Relaxed crystal structures

BN (P63mc), relaxed in r2SCAN:
{"group": "P6_3mc", "cell": {"a": 6.944, "c": 4.319}, "sites": [["B", "2b", "1/3", "2/3", 0], ["N", "2b", "1/3", "2/3", 0.3727], ["B", "6c", 0.4504, 0.5496, 0.5289], ["N", "6c", 0.451, 0.549, 0.857]]}
